Relaxed surfaces of Sm5Tl4 (I4/mmm)

Miller indices refer to the conventional cell with roughly a = 3.8 Å, c = 35.3 Å. A slab's termination, or an adsorbate's site, needn't be the most stable one. Unless it was free, the lattice is the bulk crystal's, which may come from another functional.

A (109) slab (25 Sm and 20 Tl atoms, net moment 9.2 μB), relaxed in r2SCAN:
45
Lattice="3.8742 0 0 -1.9371 24.6783 0 0 0 26.746" pbc="T T F"
Sm 0 4.945 7.513
Tl 1.937 2.299 7.824
Tl 0 11.069 7.941
Sm 1.937 13.698 7.897
Tl 0 16.328 7.894
Sm 1.937 18.981 7.918
Sm 1.937 24.287 7.907
Sm 1.937 8.336 7.97
Tl 0 21.606 7.975
Sm 0 2.576 10.517
Sm 1.937 5.618 10.456
Tl 0 8.267 10.606
Tl 0 13.685 10.616
Tl 0 19.136 10.639
Tl 0 24.597 10.59
Sm 1.937 10.984 10.747
Sm 1.937 16.402 10.695
Sm 1.937 21.822 10.81
Tl 0 5.503 13.089
Sm 1.937 24.535 13.228
Tl 0 16.461 13.337
Sm 1.937 8.246 13.367
Tl 0 11 13.409
Sm 1.937 13.731 13.373
Sm 1.937 19.215 13.379
Sm 1.937 2.926 13.518
Tl 0 21.958 13.657
Sm 1.937 5.639 15.936
Sm 1.937 16.477 15.999
Tl 0 8.325 16.107
Sm 1.937 11.059 16.051
Tl 0 13.776 16.13
Tl 0 19.194 16.14
Sm 1.937 0.206 16.23
Tl 0 2.864 16.156
Sm 1.937 21.843 16.29
Sm 1.937 3.174 18.839
Tl 0 5.855 18.771
Sm 1.937 8.48 18.828
Sm 1.937 13.763 18.849
Tl 0 16.392 18.805
Sm 1.937 19.125 18.776
Tl 0 0.484 18.922
Tl 0 11.133 18.852
Sm 0 22.516 19.233

A (219) slab (40 Sm and 32 Tl atoms, net moment 13.2 μB), relaxed in r2SCAN:
72
Lattice="8.6631 0 0 -2.5989 19.1276 0 0 0 26.7184" pbc="T T F"
Sm 6.09 12.544 7.854
Tl 4.365 3.497 8.033
Sm 6.911 5.534 7.998
Tl 0.803 7.617 8.022
Sm 3.436 9.616 7.968
Tl 0.115 14.307 7.981
Sm 1.752 1.533 8.093
Sm 2.619 16.567 8.085
Tl 5.285 18.477 8.059
Tl 6.213 8.487 8.836
Tl 5.209 15.198 9.133
Tl 0.874 4.33 9.239
Sm 2.735 12.98 9.172
Tl 4.324 0.171 9.279
Sm 6.938 2.104 9.403
Sm 3.48 6.305 9.377
Sm 0.009 10.536 9.384
Sm -0.815 17.062 9.483
Sm 5.207 10.957 10.831
Tl 2.517 9.073 10.925
Sm -1.026 13.553 10.943
Tl 0.81 0.674 11.008
Tl 5.986 4.88 10.957
Tl 1.652 15.473 10.996
Sm -0.164 7.039 11.133
Sm 3.365 2.822 11.163
Sm 4.26 17.757 11.175
Sm 4.347 14.265 12.359
Sm -0.037 3.493 12.55
Tl 2.555 5.693 12.522
Sm 5.144 7.721 12.519
Tl -0.934 10.004 12.499
Tl 6.046 1.462 12.573
Sm 1.709 11.852 12.56
Sm 0.854 18.385 12.572
Tl -1.769 16.239 12.721
Tl 4.367 10.657 13.997
Tl -0.849 6.307 14.146
Sm 1.745 8.511 14.147
Sm 0.053 0.048 14.199
Tl 2.643 2.076 14.196
Sm 5.235 4.276 14.169
Sm 0.89 15.045 14.159
Tl 3.533 16.892 14.22
Sm 6.915 12.631 14.36
Sm 7.002 9.139 15.543
Sm 5.361 0.73 15.585
Sm 1.833 4.946 15.556
Tl 4.388 7.095 15.711
Tl 0.947 11.423 15.722
Tl 7.875 2.889 15.761
Sm 3.625 13.343 15.776
Tl 0.082 17.824 15.794
Sm 6.055 15.939 15.887
Sm 3.414 9.835 17.236
Sm 1.718 1.464 17.341
Sm 6.923 5.664 17.315
Sm 2.59 16.36 17.334
Tl 0.873 7.597 17.44
Tl 4.324 3.438 17.479
Sm -0.136 13.916 17.547
Tl 6.053 11.699 17.586
Tl 5.049 18.41 17.882
Sm 3.446 6.236 18.625
Sm -0.02 10.329 18.633
Tl 4.395 0.152 18.697
Sm 6.95 2.235 18.72
Tl 0.833 4.272 18.686
Tl 5.977 8.42 18.659
Tl 2.484 12.589 18.737
Sm -0.837 17.281 18.75
Sm 5.172 14.353 18.864

A (110) slab (25 Sm and 20 Tl atoms, net moment 6.6 μB), relaxed in r2SCAN:
45
Lattice="5.479 0 0 -2.7395 17.4664 0 0 0 26.418" pbc="T T F"
Tl 2.739 5.641 7.54
Tl 0 11.825 7.54
Sm 0 0 7.736
Tl 2.739 1.939 7.675
Tl 0 15.528 7.675
Sm 0 3.782 7.799
Sm 0 7.385 7.825
Sm 2.739 10.081 7.825
Sm 2.739 13.684 7.799
Sm 2.739 7.595 10.339
Sm 0 9.871 10.339
Sm 2.739 0 10.475
Tl 0 1.911 10.494
Sm 2.739 3.849 10.543
Tl 0 5.782 10.536
Tl 2.739 11.685 10.536
Sm 0 13.618 10.543
Tl 2.739 15.555 10.494
Sm 0 0 13.209
Tl 2.739 1.891 13.209
Sm 0 3.816 13.209
Tl 2.739 5.875 13.209
Sm 0 7.589 13.209
Sm 2.739 9.877 13.209
Tl 0 11.592 13.209
Sm 2.739 13.651 13.209
Tl 0 15.576 13.209
Sm 2.739 0 15.943
Tl 0 1.911 15.924
Sm 2.739 3.849 15.875
Tl 0 5.782 15.882
Tl 2.739 11.685 15.882
Sm 0 13.618 15.875
Tl 2.739 15.555 15.924
Sm 2.739 7.595 16.079
Sm 0 9.871 16.079
Sm 0 3.782 18.619
Sm 0 7.385 18.593
Sm 2.739 10.081 18.593
Sm 2.739 13.684 18.619
Sm 0 0 18.682
Tl 2.739 1.939 18.743
Tl 0 15.528 18.743
Tl 2.739 5.641 18.878
Tl 0 11.825 18.878

A (001) slab (5 Sm and 4 Tl atoms, net moment 2.1 μB), relaxed in r2SCAN:
9
Lattice="3.8742 0 0 0 3.8742 0 0 0 30.5357" pbc="T T F"
Sm 0 0 7.802
Tl 1.937 1.937 9.499
Sm 0 0 11.491
Tl 1.937 1.937 13.375
Sm 0 0 15.268
Tl 1.937 1.937 17.161
Sm 0 0 19.045
Tl 1.937 1.937 21.037
Sm 0 0 22.734

A (217) slab (40 Sm and 32 Tl atoms, net moment 13.9 μB), relaxed in r2SCAN:
72
Lattice="8.6631 0 0 0.8663 18.4891 0 0 0 28.5199" pbc="T T F"
Sm 1.012 11.863 7.918
Tl 3.724 13.431 8.102
Sm 6.134 15.65 8.325
Tl 8.741 17.556 8.608
Sm 1.756 1.2 8.755
Tl 4.319 3.238 8.928
Sm 6.896 5.309 9.104
Tl 0.825 7.312 9.117
Sm 3.368 9.459 9.358
Sm 6.225 12 9.368
Tl 8.621 14.216 9.544
Sm 2.656 16.002 9.805
Tl 5.185 18.229 9.817
Tl 0.863 3.899 10.08
Sm 6.897 1.71 10.162
Tl 6.05 8.106 10.211
Sm 3.409 5.907 10.557
Sm 8.64 9.907 10.805
Sm 2.486 12.425 11.019
Tl 5.136 14.407 11.192
Tl 0.782 0.123 11.585
Sm 7.667 16.623 11.649
Sm 3.354 2.228 11.94
Tl 5.965 4.318 11.965
Sm 8.56 6.42 12.269
Tl 2.557 8.599 12.321
Sm 5.211 10.478 12.46
Sm 7.785 13.011 12.61
Tl 1.686 14.989 12.975
Sm 4.28 17.111 13.078
Tl 6.014 0.807 13.309
Sm 8.619 2.796 13.376
Tl 2.573 4.949 13.61
Sm 5.167 7.004 13.748
Tl 7.777 9.226 13.9
Sm 4.367 13.614 14.245
Sm 1.697 11.126 14.274
Tl 6.95 15.514 14.62
Sm 0.897 17.736 14.772
Tl 2.625 1.302 14.91
Sm 5.242 3.455 15.144
Tl 7.847 5.444 15.211
Sm 1.784 7.629 15.442
Tl 4.379 9.751 15.545
Sm 6.942 11.729 15.91
Sm 0.853 14.262 16.06
Tl 3.507 16.141 16.199
Sm 6.167 18.32 16.251
Tl 7.896 1.933 16.555
Sm 1.844 4.023 16.58
Tl 4.416 6.128 16.934
Sm 7.06 8.117 16.871
Tl 0.928 10.333 17.328
Sm 3.578 12.315 17.501
Sm 6.087 14.833 17.715
Sm 1.789 0.344 17.962
Tl 8.677 16.634 18.309
Tl 4.335 2.352 18.44
Sm 6.964 4.541 18.358
Tl 0.879 6.511 18.703
Sm 3.408 8.738 18.715
Tl 6.106 10.524 18.976
Sm 8.502 12.74 19.151
Sm 2.696 15.281 19.162
Sm 6.965 0.942 19.416
Tl 5.239 17.428 19.403
Tl 0.879 3.012 19.592
Sm 3.441 5.051 19.765
Tl 5.986 7.184 19.911
Sm 8.593 9.09 20.195
Tl 2.34 11.309 20.418
Sm 5.052 12.877 20.602

A (1 0 11) slab (25 Sm and 20 Tl atoms, net moment 11.8 μB), relaxed in r2SCAN with the first 15 atoms held:
45
Lattice="3.8742 0 0 -1.9371 27.5521 0 0 0 27.1193" pbc="T T F"
Sm 1.937 2.993 11.584
Tl 0 5.721 11.857
Sm 1.937 8.361 12.021
Sm 0 11.374 12.642
Tl 1.937 14.014 12.807
Sm 0 16.742 13.079
Tl 1.937 19.45 13.328
Sm 0 22.145 13.56
Tl 1.937 24.84 13.792
Sm 0 27.549 14.04
Tl 0 2.725 14.313
Sm 1.937 5.364 14.477
Sm 0 8.378 15.098
Tl 1.937 11.018 15.263
Sm 0 13.746 15.535
Tl 1.937 20.488 7.914
Sm 0 17.919 7.988
Sm 0 23.018 8.115
Tl 1.937 25.636 8.405
Sm 1.937 0.663 8.555
Tl 0 3.269 8.778
Sm 1.937 5.876 9.097
Tl 0 8.524 9.31
Sm 1.937 11.135 9.549
Sm 0 14.291 10.151
Tl 1.937 16.933 10.327
Sm 0 19.784 10.715
Tl 1.937 22.492 10.795
Sm 0 25.176 11.158
Tl 0 0.313 11.256
Tl 1.937 16.426 15.863
Sm 0 19.115 15.961
Tl 1.937 21.798 16.324
Sm 0 24.506 16.404
Tl 1.937 27.358 16.792
Sm 1.937 2.447 16.968
Sm 0 5.604 17.57
Tl 1.937 8.214 17.809
Sm 0 10.862 18.022
Tl 1.937 13.469 18.341
Sm 0 16.075 18.564
Tl 1.937 18.655 18.714
Sm 0 21.272 19.004
Sm 0 26.372 19.132
Tl 1.937 23.803 19.205

A (107) slab (40 Sm and 32 Tl atoms, net moment 19.8 μB), relaxed in r2SCAN:
72
Lattice="3.8742 0 0 0 44.2241 0 0 0 27.7011" pbc="T T F"
Tl 1.937 41.126 8.11
Tl 0 19.088 8.216
Sm 0 43.69 8.173
Sm 0 38.607 8.364
Sm 1.937 16.518 8.592
Tl 0 13.901 8.82
Tl 1.937 36.114 8.928
Sm 1.937 11.347 8.983
Sm 0 8.131 9.206
Sm 1.937 30.26 9.238
Sm 0 33.517 9.218
Tl 1.937 5.622 9.735
Tl 0 27.748 9.753
Sm 0 3.037 10.129
Tl 0 22.473 10.101
Sm 1.937 25.076 10.152
Tl 1.937 0.393 10.532
Sm 1.937 19.909 10.686
Sm 0 41.771 10.911
Tl 1.937 39.043 11.029
Tl 0 17.182 11.201
Tl 0 11.62 11.575
Sm 1.937 14.38 11.59
Sm 0 36.389 11.704
Tl 1.937 33.676 11.847
Sm 1.937 9.035 12.118
Sm 0 31.074 12.167
Sm 0 5.975 12.404
Sm 1.937 28.056 12.42
Tl 1.937 3.398 12.931
Tl 0 25.433 12.881
Sm 1.937 22.731 13.103
Sm 0 0.662 13.274
Tl 0 19.993 13.347
Tl 1.937 42.199 13.502
Sm 0 39.477 13.775
Sm 1.937 17.356 13.926
Tl 0 14.634 14.199
Sm 1.937 11.947 14.427
Tl 1.937 36.84 14.355
Sm 0 34.102 14.598
Tl 0 9.211 14.77
Tl 1.937 31.4 14.82
Sm 1.937 6.634 15.297
Sm 0 28.777 15.281
Sm 1.937 25.759 15.535
Sm 0 3.574 15.583
Tl 0 23.157 15.854
Sm 1.937 20.444 15.997
Tl 1.937 0.989 16.126
Sm 0 42.453 16.111
Tl 1.937 39.651 16.5
Tl 0 17.79 16.672
Sm 1.937 15.062 16.79
Sm 0 36.924 17.016
Tl 0 12.216 17.169
Sm 0 31.757 17.549
Sm 1.937 9.572 17.572
Tl 1.937 34.36 17.6
Tl 1.937 29.085 17.948
Tl 0 6.986 17.966
Sm 1.937 4.477 18.495
Sm 1.937 23.315 18.483
Sm 0 26.573 18.463
Sm 0 1.262 18.718
Tl 0 20.719 18.773
Tl 1.937 42.932 18.881
Sm 0 40.315 19.109
Sm 1.937 18.225 19.337
Sm 1.937 13.143 19.528
Tl 1.937 37.745 19.486
Tl 0 15.707 19.591

A (217) slab (40 Sm and 32 Tl atoms, net moment 13.9 μB), relaxed in r2SCAN with the first 27 atoms held:
72
Lattice="8.6631 0 0 0.8663 18.4891 0 0 0 28.3549" pbc="T T F"
Tl 6.93 15.626 11.868
Sm 0.866 17.744 12.05
Tl 2.599 1.342 12.242
Sm 5.198 3.41 12.441
Tl 7.797 5.477 12.64
Sm 1.733 7.565 12.833
Tl 4.332 9.682 13.014
Sm 6.93 11.667 13.242
Sm 0.866 14.21 13.277
Tl 3.465 16.195 13.504
Sm 6.064 18.312 13.686
Tl 7.797 1.91 13.879
Sm 1.733 3.978 14.078
Tl 4.332 6.045 14.277
Sm 6.93 8.133 14.469
Tl 0.866 10.25 14.651
Sm 3.465 12.235 14.879
Sm 6.064 14.778 14.913
Tl 8.663 16.763 15.141
Sm 1.733 0.391 15.323
Tl 4.332 2.479 15.515
Sm 6.93 4.546 15.715
Tl 0.866 6.614 15.914
Sm 3.465 8.701 16.106
Tl 6.064 10.818 16.288
Sm 8.663 12.804 16.516
Sm 2.599 15.346 16.55
Tl 0.966 3.805 7.983
Sm 3.546 5.878 8.15
Tl 6.078 7.91 8.302
Sm 8.673 9.913 8.502
Sm 2.705 12.73 8.578
Tl 5.366 14.566 8.756
Tl 0.973 0.425 9.027
Sm 7.932 16.761 8.98
Tl 6.229 4.379 9.074
Sm 3.575 2.363 9.216
Tl 2.759 8.69 9.322
Sm 8.711 6.483 9.551
Sm 5.248 10.611 10.01
Sm 7.904 13.085 9.956
Tl 1.733 15.161 10.157
Sm 4.293 17.202 10.329
Tl 6.011 0.82 10.441
Sm 8.491 2.826 10.834
Tl 2.518 4.881 10.99
Sm 5.125 6.96 11.292
Tl 7.821 9.074 11.398
Sm 1.805 11.069 11.493
Sm 4.295 13.592 11.681
Tl 5.179 17.369 16.771
Sm 6.998 0.974 16.861
Tl 0.907 3.028 17.192
Sm 3.553 5.099 17.258
Tl 6.148 7.191 17.615
Sm 8.736 9.266 17.863
Tl 2.624 11.26 18.021
Sm 7.769 15.829 18.128
Sm 5.122 13.349 18.2
Sm 3.461 1.511 18.594
Tl 1.606 17.715 18.802
Sm 8.628 5.661 18.947
Tl 6.102 3.445 18.991
Sm 5.083 9.728 19.246
Tl 2.442 7.702 19.357
Tl 7.653 11.901 19.447
Sm 1.686 13.733 19.562
Sm 4.342 16.549 19.671
Tl 6.093 0.018 19.884
Sm 8.673 2.01 20.082
Tl 2.428 4.107 20.229
Sm 4.944 6.011 20.302

A (112) slab (25 Sm and 20 Tl atoms, net moment 6.4 μB), relaxed in r2SCAN with the first 16 atoms held:
45
Lattice="5.479 0 0 0 17.6799 0 0 0 28.6962" pbc="T T F"
Sm 2.739 8.96 12.267
Tl 0 10.739 12.546
Sm 2.739 12.655 12.847
Tl 0 14.542 13.143
Sm 2.739 16.406 13.435
Tl 0 0.591 13.728
Sm 2.739 2.478 14.024
Tl 0 4.394 14.324
Sm 2.739 6.173 14.603
Sm 0 8.535 14.974
Tl 2.739 10.314 15.253
Sm 0 12.231 15.553
Tl 2.739 14.117 15.849
Sm 0 15.982 16.142
Tl 2.739 0.167 16.434
Sm 0 2.053 16.73
Tl 0 15.523 7.899
Sm 2.739 17.273 8.184
Tl 0 1.387 8.304
Sm 2.739 3.322 8.656
Tl 0 5.299 8.746
Sm 2.739 6.883 9.333
Sm 0 9.435 9.695
Tl 2.739 11.148 9.681
Sm 0 13.068 10.073
Tl 2.739 14.795 10.254
Sm 0 16.793 10.858
Tl 2.739 1.034 11.07
Sm 0 2.942 11.331
Tl 2.739 4.824 11.684
Sm 0 6.661 11.864
Tl 2.739 3.974 16.965
Sm 0 5.774 17.366
Sm 2.739 8.068 17.721
Tl 0 9.917 17.845
Sm 2.739 11.889 18.228
Tl 0 13.855 18.817
Sm 2.739 15.563 18.875
Tl 0 17.439 19.254
Sm 2.739 1.664 19.405
Sm 2.739 5.251 19.829
Tl 0 3.515 19.929
Sm 0 7.815 20.237
Sm 0 11.302 20.648
Tl 2.739 9.487 20.789

A (1 0 13) slab (30 Sm and 24 Tl atoms, net moment 14.2 μB), relaxed in r2SCAN with the first 22 atoms held:
54
Lattice="3.8742 0 0 -1.9371 30.6469 0 0 0 30.0557" pbc="T T F"
Tl 1.937 11.864 12.522
Sm 0 28.44 12.628
Sm 0 14.562 13.012
Tl 0 0.49 13.118
Sm 1.937 3.108 13.494
Tl 1.937 17.241 13.477
Sm 0 19.909 13.924
Sm 0 6.063 14.354
Tl 1.937 22.577 14.371
Tl 1.937 8.681 14.73
Sm 0 25.256 14.836
Sm 0 11.378 15.22
Tl 1.937 27.954 15.326
Tl 1.937 14.058 15.685
Sm 0 30.572 15.702
Sm 0 16.726 16.132
Sm 0 2.879 16.562
Tl 1.937 19.393 16.579
Tl 1.937 5.497 16.938
Sm 0 22.073 17.044
Sm 0 8.195 17.428
Tl 1.937 24.77 17.534
Sm 0 16.313 7.979
Tl 1.937 18.872 8.109
Sm 0 21.353 8.575
Tl 1.937 23.92 9.087
Sm 0 26.466 9.422
Tl 1.937 29.039 9.859
Sm 0 12.703 10.114
Tl 1.937 15.224 10.273
Sm 1.937 0.937 10.386
Tl 0 3.559 10.826
Sm 0 17.912 10.892
Tl 1.937 20.568 11.19
Sm 1.937 6.125 11.257
Sm 0 23.187 11.795
Sm 0 9.209 12.123
Tl 1.937 25.834 12.076
Sm 0 27.425 17.932
Tl 1.937 10.801 17.98
Sm 0 13.447 18.26
Sm 1.937 30.509 18.799
Tl 1.937 16.067 18.865
Tl 1.937 2.429 19.229
Sm 0 18.722 19.164
Sm 0 5.051 19.67
Tl 1.937 21.41 19.783
Sm 0 23.931 19.942
Tl 1.937 7.595 20.197
Sm 0 10.169 20.634
Tl 1.937 12.715 20.968
Sm 0 15.282 21.481
Tl 1.937 17.763 21.947
Sm 0 20.322 22.076

A (112) slab (25 Sm and 20 Tl atoms, net moment 7.6 μB), relaxed in r2SCAN with the first 16 atoms held:
45
Lattice="5.479 0 0 0 17.6799 0 0 0 28.6914" pbc="T T F"
Sm 2.739 6.173 12.193
Sm 0 8.535 12.563
Tl 2.739 10.314 12.842
Sm 0 12.231 13.143
Tl 2.739 14.117 13.439
Sm 0 15.982 13.731
Tl 2.739 0.167 14.024
Sm 0 2.053 14.319
Tl 2.739 3.97 14.62
Sm 0 5.749 14.899
Sm 2.739 8.111 15.27
Tl 0 9.89 15.549
Sm 2.739 11.807 15.849
Tl 0 13.693 16.145
Sm 2.739 15.557 16.438
Tl 0 17.422 16.73
Sm 0 13.208 8.049
Tl 2.739 14.978 8.057
Sm 0 16.864 8.337
Tl 2.739 1.03 8.512
Sm 0 2.926 8.926
Tl 2.739 4.873 9.034
Sm 0 6.479 9.62
Tl 0 10.53 9.723
Sm 2.739 8.964 10.004
Sm 2.739 12.527 10.488
Tl 0 14.509 10.842
Sm 2.739 16.39 11.048
Tl 0 0.609 11.324
Sm 2.739 2.476 11.609
Tl 0 4.365 11.959
Sm 2.739 1.651 17.006
Tl 0 3.546 17.264
Sm 2.739 5.342 17.638
Sm 0 7.636 17.966
Tl 2.739 9.6 18.259
Sm 0 11.38 18.704
Tl 2.739 13.278 18.973
Sm 0 15.105 19.152
Tl 2.739 16.992 19.496
Sm 0 1.184 19.682
Sm 0 4.814 20.128
Tl 2.739 3.055 20.18
Sm 2.739 7.38 20.468
Tl 0 8.9 20.892

A (107) slab (30 Sm and 24 Tl atoms, net moment 11.3 μB), relaxed in r2SCAN:
54
Lattice="3.8742 0 0 -1.9371 22.1121 0 0 0 33.7575" pbc="T T F"
Sm 0 5.032 7.634
Tl 1.937 2.61 8.228
Sm 0 0.068 8.567
Tl 0 19.579 8.995
Sm 1.937 17.034 9.273
Tl 0 14.493 9.769
Sm 1.937 11.929 9.917
Sm 1.937 6.707 10.302
Tl 0 9.387 10.307
Sm 0 3.631 10.797
Tl 1.937 0.912 11.129
Sm 1.937 20.277 11.731
Tl 0 17.583 11.942
Sm 1.937 14.926 12.497
Tl 0 12.19 12.602
Tl 0 6.758 12.997
Sm 1.937 9.511 13.076
Sm 0 1.168 13.745
Sm 1.937 4.267 13.73
Tl 0 20.74 14.441
Sm 1.937 17.966 14.663
Tl 0 15.276 15.192
Sm 1.937 12.561 15.321
Tl 0 9.877 15.76
Sm 1.937 7.2 15.876
Tl 0 4.533 16.377
Sm 1.937 1.893 16.722
Sm 1.937 20.949 17.036
Tl 0 18.309 17.381
Sm 1.937 15.642 17.881
Tl 0 12.965 17.997
Sm 1.937 10.281 18.436
Tl 0 7.566 18.565
Sm 1.937 4.876 19.095
Tl 0 2.102 19.316
Sm 1.937 18.575 20.027
Sm 0 21.674 20.013
Sm 1.937 13.331 20.681
Tl 0 16.084 20.76
Tl 0 10.652 21.156
Sm 1.937 7.916 21.26
Tl 0 5.258 21.816
Sm 1.937 2.565 22.026
Tl 1.937 21.93 22.628
Sm 0 19.211 22.961
Tl 0 13.455 23.451
Sm 1.937 16.135 23.455
Sm 1.937 10.913 23.841
Tl 0 8.349 23.988
Sm 1.937 5.808 24.485
Tl 0 3.263 24.762
Sm 1.937 0.662 25.191
Tl 1.937 20.232 25.529
Sm 0 17.81 26.124
